Relaxed surfaces of La2InO2 (I4/mmm)

Miller indices refer to the conventional cell with roughly a = 4.1 Å, c = 14.2 Å. A slab's termination, or an adsorbate's site, needn't be the most stable one. Unless it was free, the lattice is the bulk crystal's, which may come from another functional.

A (101) slab (12 In, 24 La and 24 O atoms), relaxed in r2SCAN with the first 24 atoms held:
60
Lattice="8.2378 0 0 4.1186 14.6083 0 0 0 27.4954" pbc="T T F"
In 4.118 2.323 11.772
In 8.237 2.323 11.772
In 6.178 9.627 11.772
In 10.297 9.627 11.772
O 4.118 6.265 12.76
O 8.237 6.265 12.76
O 6.177 13.569 12.76
O 10.296 13.569 12.76
La 2.059 5.119 13.097
La 6.178 5.119 13.097
La 4.118 12.423 13.097
La 8.237 12.423 13.097
La 2.059 0.688 14.399
La 6.178 0.688 14.399
La 4.118 7.992 14.399
La 8.237 7.992 14.399
O 2.059 6.846 14.736
O 6.177 6.846 14.736
O 4.118 14.15 14.736
O 8.237 14.15 14.736
In 4.118 3.484 15.724
In 8.237 3.484 15.724
In 6.177 10.788 15.724
In 10.296 10.788 15.724
O 4.118 5.649 8.663
O 8.237 5.649 8.663
La 2.059 4.626 8.816
La 6.178 4.626 8.816
In 4.117 1.844 8.944
In 8.236 1.844 8.944
O 6.179 12.179 8.873
O 10.298 12.179 8.873
La 4.12 11.231 9.259
La 8.239 11.231 9.259
La 6.178 13.995 10.402
La 10.297 13.995 10.402
La 4.118 7.046 10.581
La 8.237 7.046 10.581
O 2.058 5.84 10.72
O 6.177 5.84 10.72
O 4.119 12.926 10.753
O 8.238 12.926 10.753
O 2.058 0.185 16.742
O 6.177 0.185 16.742
O 4.119 7.271 16.775
O 8.238 7.271 16.775
La 2.059 6.065 16.914
La 6.178 6.065 16.914
La 4.117 13.724 17.094
La 8.236 13.724 17.094
La 2.057 1.88 18.236
La 6.176 1.88 18.236
O 4.116 0.932 18.622
O 8.235 0.932 18.622
In 6.178 11.267 18.552
In 10.297 11.267 18.552
La 4.118 8.485 18.68
La 8.237 8.485 18.68
O 6.178 7.462 18.832
O 10.297 7.462 18.832

A (101) slab (12 In, 24 La and 24 O atoms), relaxed in r2SCAN with the first 24 atoms held:
60
Lattice="8.2378 0 0 4.1186 14.6083 0 0 0 27.4954" pbc="T T F"
In 4.118 2.323 11.772
In 8.237 2.323 11.772
In 6.178 9.627 11.772
In 10.297 9.627 11.772
O 4.118 6.265 12.76
O 8.237 6.265 12.76
O 6.177 13.569 12.76
O 10.296 13.569 12.76
La 2.059 5.119 13.097
La 6.178 5.119 13.097
La 4.118 12.423 13.097
La 8.237 12.423 13.097
La 2.059 0.688 14.399
La 6.178 0.688 14.399
La 4.118 7.992 14.399
La 8.237 7.992 14.399
O 2.059 6.846 14.736
O 6.177 6.846 14.736
O 4.118 14.15 14.736
O 8.237 14.15 14.736
In 4.118 3.484 15.724
In 8.237 3.484 15.724
In 6.177 10.788 15.724
In 10.296 10.788 15.724
O 4.119 5.538 8.719
O 8.238 5.538 8.719
In 4.119 1.744 8.903
In 8.238 1.744 8.903
La 2.059 4.488 8.902
La 6.178 4.488 8.902
O 6.177 12.165 8.882
O 10.296 12.165 8.882
La 4.119 11.231 9.243
La 8.238 11.231 9.243
La 6.177 14.019 10.407
La 10.296 14.019 10.407
La 4.119 7 10.544
La 8.237 7 10.544
O 2.058 5.835 10.75
O 6.177 5.835 10.75
O 4.119 12.895 10.76
O 8.238 12.895 10.76
O 2.058 0.216 16.736
O 6.177 0.216 16.736
O 4.119 7.276 16.746
O 8.238 7.276 16.746
La 2.058 6.11 16.951
La 6.177 6.11 16.951
La 4.118 13.701 17.088
La 8.237 13.701 17.088
La 2.057 1.879 18.253
La 6.176 1.879 18.253
O 4.118 0.946 18.614
O 8.237 0.946 18.614
La 4.117 8.623 18.593
La 8.236 8.623 18.593
In 6.176 11.367 18.592
In 10.295 11.367 18.592
O 6.177 7.573 18.777
O 10.296 7.573 18.777

A (102) slab (12 In, 24 La and 24 O atoms, net moment 1.3 μB), relaxed in r2SCAN with the first 26 atoms held:
60
Lattice="8.2378 0 0 -0.0006 16.2573 0 0 0 26.2929" pbc="T T F"
In 2.06 2.911 11.371
In 6.179 2.911 11.371
O 2.06 6.975 11.371
O 6.179 6.975 11.371
O 2.059 15.104 11.371
O 6.178 15.104 11.371
La 0 16.134 11.976
La 4.119 16.134 11.976
La 2.06 13.03 12.541
La 6.179 13.03 12.541
O 0 5.932 13.146
O 4.119 5.932 13.146
In 0 9.996 13.146
In 4.119 9.996 13.146
O 0 14.06 13.146
O 4.119 14.06 13.146
La 2.06 6.961 13.752
La 6.179 6.961 13.752
La 0.001 3.858 14.317
La 4.12 3.858 14.317
In 2.06 0.824 14.922
In 6.179 0.824 14.922
O 2.06 4.888 14.922
O 6.179 4.888 14.922
O 2.06 13.017 14.922
O 6.179 13.017 14.922
O 2.061 0.879 7.907
O 6.177 0.996 7.992
La 0.041 1.806 8.557
La 4.076 1.807 8.567
La 6.178 15.064 9.038
La 2.058 15.018 9.056
O 4.112 16.021 9.548
In 4.534 12.043 9.605
In 7.83 12.043 9.611
O 0.007 16.024 9.55
O 0.029 8.02 9.676
O 4.089 8.02 9.677
La 6.179 8.966 10.148
La 2.058 9.017 10.171
La 0.022 5.964 10.809
La 4.096 5.965 10.813
La 8.235 13.939 15.506
La 4.12 14.019 15.552
La 2.069 10.993 16.136
La 6.169 11.001 16.14
In 4.153 8.104 16.37
In 8.203 8.097 16.376
O 0.004 11.885 16.614
O 4.115 11.97 16.623
O 4.118 4.137 16.771
O 0 4.215 16.915
La 2.084 5.287 17.206
La 6.154 5.281 17.21
In 1.593 16.175 17.574
In 6.632 16.169 17.587
La 4.118 2.423 18.253
La 0.001 2.671 18.583
O 2.143 3.538 18.778
O 6.095 3.533 18.78

A (102) slab (12 In, 24 La and 24 O atoms, net moment 0.6 μB), relaxed in r2SCAN with the first 26 atoms held:
60
Lattice="8.2378 0 0 -0.0006 16.2573 0 0 0 26.2929" pbc="T T F"
In 2.06 2.911 11.371
In 6.179 2.911 11.371
O 2.06 6.975 11.371
O 6.179 6.975 11.371
O 2.059 15.104 11.371
O 6.178 15.104 11.371
La 0 16.134 11.976
La 4.119 16.134 11.976
La 2.06 13.03 12.541
La 6.179 13.03 12.541
O 0 5.932 13.146
O 4.119 5.932 13.146
In 0 9.996 13.146
In 4.119 9.996 13.146
O 0 14.06 13.146
O 4.119 14.06 13.146
La 2.06 6.961 13.752
La 6.179 6.961 13.752
La 0.001 3.858 14.317
La 4.12 3.858 14.317
In 2.06 0.824 14.922
In 6.179 0.824 14.922
O 2.06 4.888 14.922
O 6.179 4.888 14.922
O 2.06 13.017 14.922
O 6.179 13.017 14.922
O 2.06 0.89 7.912
O 6.182 1.007 7.988
La 0.04 1.819 8.571
La 4.081 1.82 8.562
La 6.178 15.081 9.036
La 2.06 15.033 9.051
O 0.009 16.028 9.544
O 4.111 16.031 9.549
In 4.564 12.041 9.588
In 7.8 12.039 9.592
O 0.029 8.01 9.672
O 4.088 8.012 9.672
La 6.178 8.954 10.141
La 2.059 9.004 10.167
La 0.02 5.957 10.816
La 4.098 5.956 10.81
La 4.118 13.952 15.505
La 8.236 14.036 15.555
La 2.05 11.012 16.153
La 6.189 11.02 16.154
In 4.152 8.114 16.343
In 8.203 8.118 16.345
O 4.115 11.9 16.625
O 0.003 11.987 16.634
O 8.236 4.14 16.765
O 4.116 4.219 16.904
La 2.032 5.286 17.203
La 6.203 5.28 17.207
In 2.511 16.156 17.59
In 5.696 16.172 17.579
La 8.235 2.409 18.233
La 4.114 2.662 18.563
O 1.974 3.535 18.761
O 6.259 3.529 18.766

A (219) slab (18 In, 36 La and 36 O atoms), relaxed in r2SCAN with the first 30 atoms held:
90
Lattice="12.6249 0 0 -3.2171 15.8374 0 0 0 25.7485" pbc="T T F"
O 8.859 4.379 11.388
O 0.938 12.298 11.388
La 9.186 2.042 11.705
La 6.516 4.699 11.665
In 3.89 7.33 11.685
La 1.265 9.961 11.705
La -1.405 12.618 11.665
In 8.594 15.249 11.685
O 6.843 2.363 11.982
O -1.078 10.281 11.982
O 4.827 0.346 12.577
O 9.531 8.265 12.577
La 2.484 0.667 12.854
In -0.141 3.297 12.874
La 9.858 5.928 12.895
La 7.188 8.585 12.854
In 4.563 11.216 12.874
La 1.937 13.847 12.895
O 7.515 6.248 13.172
O -0.406 14.167 13.172
O 5.499 4.232 13.766
O -2.422 12.151 13.766
La 3.156 4.552 14.043
La 7.86 12.471 14.043
La 5.826 1.895 14.084
In 0.531 7.183 14.063
La 10.53 9.814 14.084
In 5.235 15.102 14.063
O 3.483 2.216 14.361
O 8.187 10.134 14.361
O 11.581 0.76 7.905
O 3.66 8.678 7.905
La 9.272 1.022 8.138
La 1.351 8.941 8.138
In 6.531 4.092 8.263
La 3.936 6.467 8.301
In -1.39 12.011 8.263
La 8.64 14.386 8.301
O 1.724 6.711 8.4
O 6.428 14.629 8.4
O -0.488 4.452 9.074
O 4.216 12.371 9.074
La 9.859 4.857 9.344
In 7.119 7.219 9.342
La 1.938 12.775 9.344
In -0.802 15.138 9.342
La -0.057 2.251 9.378
La 4.647 10.169 9.378
O 10.193 2.519 9.611
O 2.272 10.437 9.611
O 8.114 0.547 10.074
O 0.193 8.466 10.074
La 0.587 6.057 10.353
La 5.291 13.976 10.353
La 5.78 0.887 10.498
In 3.33 3.628 10.464
La 10.484 8.806 10.498
In 8.034 11.547 10.464
O 10.842 6.452 10.728
O 2.921 14.371 10.728
O 1.5 0.143 15.02
O 6.204 8.061 15.02
In 9.013 2.966 15.284
La 6.562 5.707 15.25
In 1.092 10.885 15.284
La -1.359 13.626 15.25
La 11.755 0.537 15.395
La 3.834 8.456 15.395
O 4.228 6.047 15.675
O 8.932 13.966 15.675
O 2.149 4.076 16.138
O 6.853 11.995 16.138
La 2.484 1.738 16.405
La -0.225 4.344 16.37
In 9.927 7.294 16.406
La 7.188 9.657 16.405
La 4.479 12.263 16.37
In 2.006 15.213 16.406
O 0.206 2.143 16.674
O 4.91 10.061 16.674
O 2.697 7.803 17.349
O 7.401 15.722 17.349
La 8.407 0.127 17.448
La 0.486 8.046 17.448
In 5.811 2.502 17.486
In -2.11 10.421 17.486
La 3.071 5.572 17.611
La 7.774 13.491 17.611
O 0.761 5.835 17.843
O 5.465 13.754 17.843

A (102) slab (12 In, 24 La and 24 O atoms), relaxed in r2SCAN with the first 26 atoms held:
60
Lattice="8.2378 0 0 -0.0006 16.2573 0 0 0 26.2929" pbc="T T F"
In 2.06 2.911 11.371
In 6.179 2.911 11.371
O 2.06 6.975 11.371
O 6.179 6.975 11.371
O 2.059 15.104 11.371
O 6.178 15.104 11.371
La 0 16.134 11.976
La 4.119 16.134 11.976
La 2.06 13.03 12.541
La 6.179 13.03 12.541
O 0 5.932 13.146
O 4.119 5.932 13.146
In 0 9.996 13.146
In 4.119 9.996 13.146
O 0 14.06 13.146
O 4.119 14.06 13.146
La 2.06 6.961 13.752
La 6.179 6.961 13.752
La 0.001 3.858 14.317
La 4.12 3.858 14.317
In 2.06 0.824 14.922
In 6.179 0.824 14.922
O 2.06 4.888 14.922
O 6.179 4.888 14.922
O 2.06 13.017 14.922
O 6.179 13.017 14.922
O 2.06 0.48 7.741
O 6.178 0.687 7.78
La 0.053 1.525 8.24
La 4.066 1.526 8.24
In 2.058 4.163 8.634
La 2.059 14.809 9.076
La 6.177 14.903 9.063
O 0.012 15.911 9.529
O 4.108 15.911 9.529
O 0.013 8.051 9.688
O 4.106 8.051 9.69
In 4.38 11.975 9.751
In 7.982 11.974 9.759
La 2.059 9.007 10.149
La 6.178 8.978 10.168
La 0.023 5.984 10.785
La 4.097 5.982 10.785
La 0.023 14.009 15.509
La 4.097 14.006 15.508
La 2.061 10.984 16.142
La 6.18 11.012 16.124
In 4.375 8.018 16.534
In 7.979 8.016 16.541
O 0.013 11.939 16.602
O 4.107 11.939 16.604
O 0.011 4.08 16.764
O 4.108 4.08 16.764
La 6.18 5.089 17.23
La 2.061 5.183 17.217
In 2.061 15.829 17.657
La 0.055 2.208 18.053
La 4.067 2.209 18.052
O 6.18 3.047 18.513
O 2.06 3.254 18.552

A (102) slab (12 In, 24 La and 24 O atoms), relaxed in r2SCAN with the first 26 atoms held:
60
Lattice="8.2378 0 0 -0.0006 16.2573 0 0 0 26.2929" pbc="T T F"
In 2.06 2.911 11.371
In 6.179 2.911 11.371
O 2.06 6.975 11.371
O 6.179 6.975 11.371
O 2.059 15.104 11.371
O 6.178 15.104 11.371
La 0 16.134 11.976
La 4.119 16.134 11.976
La 2.06 13.03 12.541
La 6.179 13.03 12.541
O 0 5.932 13.146
O 4.119 5.932 13.146
In 0 9.996 13.146
In 4.119 9.996 13.146
O 0 14.06 13.146
O 4.119 14.06 13.146
La 2.06 6.961 13.752
La 6.179 6.961 13.752
La 0.001 3.858 14.317
La 4.12 3.858 14.317
In 2.06 0.824 14.922
In 6.179 0.824 14.922
O 2.06 4.888 14.922
O 6.179 4.888 14.922
O 2.06 13.017 14.922
O 6.179 13.017 14.922
O 2.059 0.495 7.774
O 6.178 0.597 7.75
La 0.014 1.491 8.265
La 4.104 1.492 8.267
In 2.059 4.139 8.678
La 2.059 14.798 9.073
La 6.177 14.855 9.079
O 0.01 15.872 9.532
O 4.11 15.871 9.532
O 4.123 8.024 9.672
O 8.235 8.025 9.671
In 4.22 11.938 9.832
In 8.138 11.937 9.836
La 2.059 8.963 10.124
La 6.178 8.971 10.152
La 4.121 5.962 10.797
La 8.237 5.964 10.798
La 0.01 13.975 15.519
La 4.109 13.972 15.518
La 2.062 10.956 16.121
La 6.18 10.971 16.1
In 4.363 7.982 16.57
In 7.991 7.981 16.573
O 0.008 11.904 16.589
O 4.113 11.904 16.591
O 0.011 4.041 16.76
O 4.107 4.041 16.76
La 2.061 5.143 17.226
La 6.18 5.064 17.228
In 2.061 15.775 17.589
La 0.036 2.158 18.021
La 4.085 2.159 18.022
O 6.18 3.007 18.51
O 2.06 3.174 18.522

A (215) slab (14 In, 28 La and 28 O atoms), relaxed in r2SCAN with the first 26 atoms held:
70
Lattice="9.5667 0 0 0.6995 16.1464 0 0 0 25.8732" pbc="T T F"
O 4.783 7.881 11.012
O 9.916 15.954 11.012
In 1.773 5.177 11.397
In 6.906 13.25 11.397
O 8.33 2.473 11.782
O 3.896 10.547 11.782
La 0.968 1.583 11.896
La 6.101 9.656 11.896
La 5.238 6.029 12.438
La 0.804 14.103 12.438
O 7.443 5.139 12.552
O 3.009 13.212 12.552
In 4.433 2.435 12.937
In 9.566 10.508 12.937
O 6.556 7.804 13.321
O 2.123 15.877 13.321
La 8.761 6.914 13.435
La 4.328 14.987 13.435
La 7.898 3.287 13.977
La 3.464 11.36 13.977
O 0.536 2.397 14.091
O 5.669 10.47 14.091
In 2.659 7.766 14.476
In 7.793 15.839 14.476
O 9.216 5.062 14.861
O 4.783 13.135 14.861
O 3.864 5.264 8.003
O 8.997 13.337 8.003
La 1.793 5.993 8.126
La 6.926 14.066 8.126
In 1.316 2.374 8.564
In 6.449 10.447 8.564
O 2.9 7.728 8.781
O 8.033 15.802 8.781
La 5.127 7.104 8.857
La 0.694 15.177 8.857
La 4.451 3.475 9.381
La 9.584 11.548 9.381
In 3.347 0.093 9.55
In 8.48 8.166 9.55
O 6.528 2.668 9.571
O 2.094 10.742 9.571
O 5.721 5.295 10.221
O 1.288 13.368 10.221
La 7.906 4.307 10.376
La 3.472 12.38 10.376
La 6.959 0.76 10.804
La 2.526 8.834 10.804
La 1.907 4.11 15.07
La 7.04 12.183 15.07
La 0.96 0.563 15.497
La 6.093 8.636 15.497
O 8.278 7.648 15.652
O 3.844 15.721 15.652
O 2.338 2.202 16.302
In 5.519 4.777 16.323
O 7.471 10.275 16.302
In 1.085 12.85 16.323
La 4.415 1.395 16.492
La 9.549 9.468 16.492
La 8.872 5.839 17.017
La 4.438 13.912 17.017
O 1.533 5.215 17.093
O 6.666 13.288 17.093
In 7.55 2.496 17.309
In 3.116 10.569 17.309
La 2.639 6.95 17.747
La 7.772 15.023 17.747
O 0.569 7.679 17.87
O 5.702 15.752 17.87

A (118) slab (16 In, 32 La and 32 O atoms, net moment 4.3 μB), relaxed in r2SCAN with the first 26 atoms held:
80
Lattice="11.6505 0 0 -2.9126 13.595 0 0 0 27.6501" pbc="T T F"
La 0 13.521 11.846
La 5.825 13.521 11.846
In 2.913 3.612 12.324
In 8.738 3.612 12.324
La 2.913 7.298 12.801
La 8.738 7.298 12.801
O -1.456 9.162 13.074
O 1.456 9.162 13.074
O 4.369 9.162 13.074
O 7.282 9.162 13.074
La 2.913 11.026 13.347
La 8.738 11.026 13.347
In 0 1.117 13.825
In 5.825 1.117 13.825
La 0 4.803 14.303
La 5.825 4.803 14.303
O 1.456 6.666 14.576
O 4.369 6.666 14.576
O 7.282 6.666 14.576
O 10.194 6.666 14.576
La 0 8.53 14.849
La 5.825 8.53 14.849
In 0 12.216 15.326
In 5.825 12.216 15.326
La 2.913 2.307 15.804
La 8.738 2.307 15.804
In -0.549 10.296 7.998
La 2.866 1.294 8.323
La 8.722 1.424 8.336
O 1.485 3.047 8.626
O 4.225 3.087 8.607
O 7.342 3.163 8.631
O 10.096 3.137 8.67
In -0.149 7.443 8.654
La 2.814 4.727 9.124
La 8.746 4.841 9.164
In 8.84 8.667 9.197
O 7.244 0.468 9.836
La 8.767 12.227 9.846
La 2.85 12.282 9.819
O 1.453 0.477 9.93
O 4.348 0.482 9.899
O 10.159 0.453 9.861
La -0.03 2.397 10.311
La 5.794 2.446 10.254
In 5.743 5.979 10.959
In 0.007 5.956 11.061
La 5.882 9.72 11.35
La -0.025 9.78 11.39
O 4.373 11.531 11.366
O 1.466 11.618 11.482
O 7.254 11.606 11.497
O -1.455 11.65 11.546
O 4.368 4.178 16.104
O 1.447 4.21 16.169
O 7.309 4.222 16.153
O 10.19 4.297 16.284
La 2.938 6.048 16.26
La 8.681 6.108 16.3
In 2.906 9.872 16.589
In 8.821 9.85 16.691
La 2.943 13.431 17.339
La 8.769 13.382 17.396
O 4.372 1.756 17.72
O 1.477 1.751 17.751
O 7.316 1.78 17.789
O 10.232 1.765 17.814
La 0.063 3.546 17.831
La 5.796 3.601 17.804
In 5.724 7.162 18.453
La 5.817 10.987 18.486
La 0.099 11.102 18.526
In 3.062 8.386 18.996
O -1.313 12.741 19.043
O 4.467 12.691 18.98
O 7.221 12.665 19.019
O 1.427 12.781 19.024
La 8.754 0.809 19.314
La 2.959 0.94 19.327
In 3.461 5.532 19.653

A (217) slab (16 In, 32 La and 32 O atoms), relaxed in r2SCAN with the first 30 atoms held:
80
Lattice="9.5667 0 0 1.7741 18.3353 0 0 0 26.1459" pbc="T T F"
La 7.712 8.507 11.417
La 8.599 17.675 11.417
O 9.03 6.529 11.548
O 9.917 15.697 11.548
In 3.36 0.6 11.887
In 4.247 9.768 11.887
O 8.144 3.839 12.226
O 9.031 13.006 12.226
La 9.462 1.861 12.357
La 10.349 11.028 12.357
La 5.939 3.127 12.772
La 6.826 12.294 12.772
O 7.257 1.149 12.903
O 8.144 10.316 12.903
In 2.474 4.387 13.242
In 3.361 13.555 13.242
O 7.257 7.626 13.581
O 8.144 16.794 13.581
La 8.575 5.648 13.712
La 9.462 14.815 13.712
La 5.052 6.914 14.128
La 5.939 16.081 14.128
O 6.37 4.936 14.259
O 7.257 14.103 14.259
In 1.587 8.174 14.598
In 2.474 17.342 14.598
O 5.484 2.245 14.937
O 6.371 11.413 14.937
La 6.802 0.267 15.068
La 7.689 9.435 15.068
O 1.99 1.74 8.132
O 2.877 10.908 8.132
In 6.865 7.133 8.256
In 7.752 16.301 8.256
La 4.156 9.101 8.416
La 5.043 18.268 8.416
La 9.419 0.922 8.72
La 10.306 10.09 8.72
O 2.169 8.313 8.86
O 3.056 17.48 8.86
In 5.804 2.251 9.395
In 6.691 11.418 9.395
La 2.462 3.484 9.607
O 1.212 5.324 9.609
La 3.349 12.652 9.607
O 2.099 14.492 9.609
La 8.605 4.735 10.105
La 9.492 13.902 10.105
O 0.285 2.692 10.153
In 5.189 5.744 10.178
O 1.172 11.86 10.153
In 6.076 14.912 10.178
O 8.983 0.053 10.79
O 9.87 9.221 10.79
La 1.67 7.208 10.888
La 2.558 16.376 10.888
La 3.256 1.583 15.632
La 4.143 10.751 15.632
O 5.538 8.741 15.699
O 6.425 17.908 15.699
In 9.393 2.923 15.985
In 10.28 12.091 15.985
O 4.694 6.041 16.314
O 5.581 15.209 16.314
La 5.947 4.053 16.366
La 6.834 13.22 16.366
La 2.466 5.303 16.799
La 3.353 14.471 16.799
O 3.785 3.454 16.905
O 4.672 12.621 16.905
In 8.65 6.499 17.122
In 9.537 15.666 17.122
O 2.767 0.508 17.681
La 4.994 7.826 17.738
O 3.654 9.675 17.681
La 5.881 16.994 17.738
La 1.62 8.865 17.879
La 2.507 18.033 17.879
O 2.862 7.054 18.277
O 3.749 16.221 18.277
